Relaxed surfaces of Mg13Ag12Al4Ge16 (I-43m)

Miller indices refer to the conventional cell with roughly a = 12.2 Å. A slab's termination, or an adsorbate's site, needn't be the most stable one. Unless it was free, the lattice is the bulk crystal's, which may come from another functional.

A (111) slab (36 Ag, 12 Al, 48 Ge and 39 Mg atoms), relaxed in PBEsol with the first 45 atoms held:
135
Lattice="17.3514 0 0 8.6757 15.0267 0 0 0 23.3243" pbc="T T F"
Al 8.676 0.074 10.742
Ag 6.536 3.774 10.744
Ag 10.815 3.774 10.744
Al 4.402 7.476 10.742
Ag 8.676 7.479 10.744
Al 12.949 7.476 10.742
Al 0 0 10.847
Ag 4.338 0 10.768
Ag 13.014 0 10.768
Ag 2.169 3.757 10.768
Ag 15.182 3.757 10.768
Ag 17.351 7.547 10.792
Ag 6.507 11.27 10.768
Ag 10.845 11.27 10.768
Ag 15.212 11.253 10.792
Ag 19.491 11.253 10.792
Ge 17.351 5.032 11.517
Ge 13.033 12.511 11.517
Ge 21.67 12.511 11.517
Ge 15.112 8.725 11.625
Ge 19.591 8.725 11.625
Ge 17.351 12.604 11.625
Ge 2.274 1.313 11.721
Ge 6.402 1.336 11.688
Ge 10.95 1.336 11.688
Ge 15.077 1.313 11.721
Ge 4.358 4.876 11.688
Ge 12.994 4.876 11.688
Ge 8.676 5.009 11.74
Ge 6.632 8.815 11.688
Ge 10.72 8.815 11.688
Ge 8.676 12.401 11.721
Mg 17.351 2.532 12.486
Mg 15.159 6.207 12.544
Mg 19.544 6.207 12.544
Mg 12.955 10.024 12.544
Mg 17.351 10.018 12.539
Mg 21.748 10.024 12.544
Mg 10.868 13.761 12.486
Mg 15.147 13.822 12.544
Mg 19.555 13.822 12.544
Mg 23.834 13.761 12.486
Mg 8.676 2.464 12.582
Mg 6.472 6.281 12.582
Mg 10.88 6.281 12.582
Al 4.313 2.49 7.218
Al 13.039 2.49 7.218
Al 8.676 10.047 7.218
Al 17.351 10.018 7.244
Ge 6.496 3.75 7.412
Ge 10.856 3.75 7.412
Ge 8.676 7.526 7.412
Ag 8.676 2.429 7.621
Ag 6.441 6.299 7.621
Ag 10.91 6.299 7.621
Ge 17.351 7.419 7.694
Ge 15.101 11.317 7.694
Ge 19.602 11.317 7.694
Ge 4.392 0.001 7.779
Ge 12.959 0.001 7.779
Ge 2.197 3.803 7.779
Ge 15.154 3.803 7.779
Ge 6.481 11.222 7.779
Ge 10.871 11.222 7.779
Ge 13.098 7.562 8.195
Ge 21.604 7.562 8.195
Ge 17.351 14.929 8.195
Ge 0 0 8.322
Ag 17.351 2.79 8.609
Ag 11.092 13.632 8.609
Ag 23.611 13.632 8.609
Mg 8.676 5.009 8.911
Ag 15.406 6.124 8.92
Ag 19.296 6.124 8.92
Ag 13.007 10.281 8.92
Ag 21.696 10.281 8.92
Ag 14.952 13.649 8.92
Ag 19.751 13.649 8.92
Mg 2.357 1.361 9.048
Mg 14.994 1.361 9.048
Mg 6.412 1.487 8.987
Mg 10.939 1.487 8.987
Mg 4.494 4.809 8.987
Mg 12.858 4.809 8.987
Mg 6.757 8.73 8.987
Mg 10.594 8.73 8.987
Mg 15.433 8.91 8.987
Mg 19.27 8.91 8.987
Mg 17.351 12.234 8.987
Mg 8.676 12.305 9.048
Ge 4.336 2.503 12.789
Ge 13.015 2.503 12.789
Ge 8.676 10.02 12.789
Ag 1.687 0.974 14.271
Ag 15.665 0.974 14.271
Al 8.676 5.009 14.33
Al 17.351 5.043 14.304
Ag 14.96 8.637 14.327
Ag 19.742 8.637 14.327
Al 13.043 12.505 14.304
Al 21.66 12.505 14.304
Ag 17.351 12.779 14.327
Ag 8.676 13.079 14.271
Ag 7.142 0.946 14.397
Ag 10.209 0.946 14.397
Ag 4.39 5.712 14.397
Ag 12.961 5.712 14.397
Ag 5.924 8.369 14.397
Ag 11.428 8.369 14.397
Mg 6.134 3.542 14.77
Mg 11.217 3.542 14.77
Mg 8.676 7.944 14.77
Mg 4.37 0.473 14.874
Mg 12.981 0.473 14.874
Mg 2.595 3.548 14.874
Mg 14.757 3.548 14.874
Mg 6.9 11.006 14.874
Mg 10.451 11.006 14.874
Ge 17.351 10.018 15.12
Ge 15.265 6.166 15.324
Ge 19.438 6.166 15.324
Ge 12.972 10.137 15.324
Ge 21.731 10.137 15.324
Ge 15.059 13.751 15.324
Ge 19.644 13.751 15.324
Ge 17.351 2.691 15.424
Ge 11.006 13.681 15.424
Ge 23.697 13.681 15.424
Ge 8.676 2.717 15.484
Ge 6.69 6.155 15.484
Ge 10.661 6.155 15.484
Mg 17.351 7.59 15.941
Mg 15.249 11.232 15.941
Mg 19.454 11.232 15.941
Mg 0 0 16.212

A (211) slab (36 Ag, 12 Al, 48 Ge and 39 Mg atoms), relaxed in PBEsol with the first 57 atoms held:
135
Lattice="10.6255 0 0 0 17.3514 0 0 0 29.4284" pbc="T T F"
Mg 3.489 2.193 12.148
Ge 6.169 2.24 12.12
Ge 6.169 15.112 12.12
Mg 3.489 15.159 12.148
Ag 8.831 2.14 12.178
Mg 3.546 6.472 12.209
Ag 8.855 6.507 12.161
Ge 6.233 6.632 12.211
Ge 6.233 10.72 12.211
Ag 8.855 10.845 12.161
Mg 3.546 10.88 12.209
Ag 8.831 15.212 12.178
Ge 9.775 4.318 13.281
Ge 9.775 13.033 13.281
Al 1.85 0 13.413
Mg 7.084 0 13.413
Ge 9.827 0 13.413
Ag 1.771 4.338 13.413
Mg 7.088 4.397 13.42
Ge 9.603 8.676 13.436
Ag 1.771 13.014 13.413
Mg 7.088 12.955 13.42
Al 1.745 8.676 13.488
Ag 5.337 2.14 14.649
Mg 0.005 6.483 14.612
Mg 0.005 10.868 14.612
Ag 5.337 15.212 14.649
Mg 0.043 2.204 14.686
Ge 2.723 2.274 14.726
Ge 2.691 6.402 14.749
Ag 5.313 6.507 14.666
Ag 5.313 10.845 14.666
Ge 2.691 10.95 14.749
Mg 0.043 15.147 14.686
Ge 2.723 15.077 14.726
Ge 6.265 8.676 15.797
Mg 3.489 0 15.945
Ag 8.831 0 15.884
Ge 6.061 4.318 15.907
Al 8.828 4.274 15.881
Mg 3.585 8.676 15.877
Ge 6.061 13.033 15.907
Al 8.828 13.078 15.881
Ge 6.169 0 16
Ag 8.879 8.676 15.952
Ge 9.711 6.436 17.129
Ge 9.711 10.915 17.129
Ge 9.775 2.044 17.219
Ag 1.771 2.169 17.17
Mg 7.088 2.204 17.218
Ag 1.747 6.536 17.187
Mg 7.031 6.483 17.156
Ag 1.747 10.815 17.187
Mg 7.031 10.868 17.156
Mg 7.088 15.147 17.218
Ag 1.771 15.182 17.17
Ge 9.775 15.307 17.219
Ge 5.859 17.27 8.115
Ge 5.882 8.904 8.182
Ge 4.618 4.28 8.544
Ge 4.902 13.01 8.541
Al 8.261 17.328 8.77
Mg 3.839 1.67 8.946
Mg 3.972 15.523 9.029
Mg 0.141 4.365 9.053
Al 8.15 8.734 9.145
Mg 3.904 10.489 9.1
Ge 9.617 15.239 9.063
Mg 6.283 6.4 9.192
Mg 6.641 2.357 9.265
Ge 9.621 10.772 9.346
Mg 6.948 11.284 9.446
Ge 9.396 2.141 9.474
Ge 9.336 6.537 9.511
Mg 6.949 14.832 9.482
Ag 1.293 14.999 10.122
Ag 1.301 2.16 10.181
Ag 1.305 6.486 10.309
Ag 1.318 11.021 10.33
Ge 2.764 4.335 10.419
Ge 2.9 13.019 10.379
Ag 9.266 13.071 10.382
Ag 8.157 4.359 10.507
Ag 5.379 0.005 10.836
Ag 5.296 8.665 10.838
Ge 2.529 17.297 10.805
Mg 10.357 17.26 10.807
Ge 2.565 8.687 10.943
Mg 10.444 8.701 10.926
Al 5.324 4.384 11.052
Al 5.325 12.946 11.133
Ge 3.377 4.334 16.907
Ge 2.987 12.957 17.987
Ge 0.308 0.005 18.339
Al 5.359 8.646 18.278
Ge 2.715 8.692 18.416
Mg 0.243 12.991 18.365
Mg 0.419 4.401 18.501
Al 5.511 17.329 18.465
Mg 10.543 8.743 18.576
Ag 5.64 12.962 18.609
Ge 2.838 0.171 18.685
Ag 5.708 4.226 18.659
Mg 3.471 6.181 19.184
Mg 3.819 15.092 19.291
Mg 3.417 2.734 19.549
Ag 8.667 2.957 19.516
Mg 8.359 17.324 19.489
Ag 8.69 6.145 19.556
Ag 8.683 11.334 19.587
Ag 8.828 14.446 19.632
Ge 6.145 10.63 19.799
Mg 3.52 11.023 19.825
Ge 6.346 1.895 19.902
Ge 6.148 6.551 19.863
Ge 6.438 15.212 19.885
Mg 7.816 8.672 20.498
Al 2.074 13.349 20.591
Mg 0.473 15.811 20.739
Mg 0.364 2.038 20.815
Ag 4.628 8.528 20.861
Ag 1.853 9.036 20.87
Ge 9.866 4.509 21.179
Al 1.766 4.721 21.246
Ag 4.479 4.792 21.247
Ge 10.155 12.869 21.225
Ag 4.987 16.772 21.245
Mg 0.06 7.066 21.319
Ag 2.416 0.415 21.407
Ge 10.083 9.95 21.462
Ag 4.89 2.1 21.922
Ge 2.899 6.904 22.002
Ge 2.896 15.305 22.022
Ge 1.459 11.365 22.173
Ge 2.575 2.759 22.546

A (110) slab (24 Ag, 8 Al, 32 Ge and 26 Mg atoms), relaxed in PBEsol with the first 45 atoms held:
90
Lattice="10.6255 0 0 -3.5418 10.0178 0 0 0 29.7519" pbc="T T F"
Mg 0 0 11.602
Ge 2.743 0 11.602
Al 5.392 0 11.602
Ag 1.747 2.471 11.602
Mg 7.031 2.532 11.602
Ge -0.914 2.586 11.602
Ge 6.061 5.032 11.602
Al -1.797 5.083 11.602
Ge 2.723 7.392 11.602
Mg 0.043 7.473 11.602
Ag 5.337 7.547 11.602
Ge 2.691 3.806 13.646
Ag 8.879 1.235 13.742
Ag -1.795 8.783 13.742
Mg 3.585 1.272 13.806
Mg 0.005 3.804 13.806
Ag 5.313 3.757 13.771
Mg 7.088 6.207 13.795
Ag 1.771 6.261 13.771
Ge 6.169 8.725 13.842
Mg 3.489 8.752 13.795
Ge 6.265 1.313 13.876
Ge -0.851 6.345 13.876
Ag 5.313 0 15.94
Al 1.745 2.467 15.876
Ge 9.603 2.493 15.92
Ag -1.771 5.009 15.94
Mg 3.546 5.015 15.881
Ge -0.851 9.885 15.92
Mg 0.005 0.006 15.999
Ge 6.233 4.876 15.96
Ge 2.52 7.502 15.96
Al 5.286 7.476 16.004
Ge 6.233 1.336 18.004
Ge 2.627 3.716 18.038
Ge -0.818 6.322 18.004
Mg 3.546 1.198 18.085
Ag 8.855 1.252 18.109
Mg -0.053 3.743 18.085
Ag 5.289 3.774 18.138
Ag 1.795 6.244 18.138
Mg 7.127 6.281 18.074
Ag -1.771 8.766 18.109
Mg 3.546 8.813 18.074
Ge 6.233 8.815 18.234
Ge 2.709 0.209 7.122
Ge -0.706 2.624 7.122
Ge 6.072 5.003 7.128
Ge 2.693 7.393 7.128
Al 1.756 2.483 7.162
Mg 0.069 0.097 7.28
Al 5.167 7.308 7.54
Mg 3.397 4.803 7.894
Ag 8.295 4.206 8.135
Ag 1.2 9.222 8.135
Ag 8.795 1.394 9.31
Ag -1.617 8.757 9.31
Ge 6.252 8.842 9.337
Ge 6.131 1.185 9.353
Mg 3.419 1.649 9.432
Ag 5.567 3.701 9.351
Mg 0.415 3.773 9.432
Ge -0.927 6.176 9.353
Mg 7.047 6.3 9.445
Ag 1.634 6.483 9.351
Mg 3.59 8.744 9.445
Ge 3.338 4.721 11.048
Ag 5.248 7.422 20.15
Al 5.4 0.212 20.195
Ge 0.178 0.252 20.208
Mg 6.957 2.614 20.197
Al -1.6 5.162 20.195
Mg 0.146 7.43 20.197
Mg 3.549 5.019 20.346
Ag 1.849 2.615 20.438
Ge 9.658 2.536 20.498
Ge -0.829 9.951 20.498
Ge 6.428 5.24 20.595
Ge 2.797 7.807 20.595
Mg 7.819 7.771 21.283
Mg 4.721 9.962 21.283
Ag 5.302 3.557 22.26
Ag 1.587 6.185 22.26
Ag 8.072 3.952 22.448
Ag 1.035 8.928 22.448
Ge 6.22 1.084 22.57
Mg 3.474 1.491 22.581
Mg 0.248 3.772 22.581
Ge -1.051 6.225 22.57
Ge 2.841 4.018 22.811
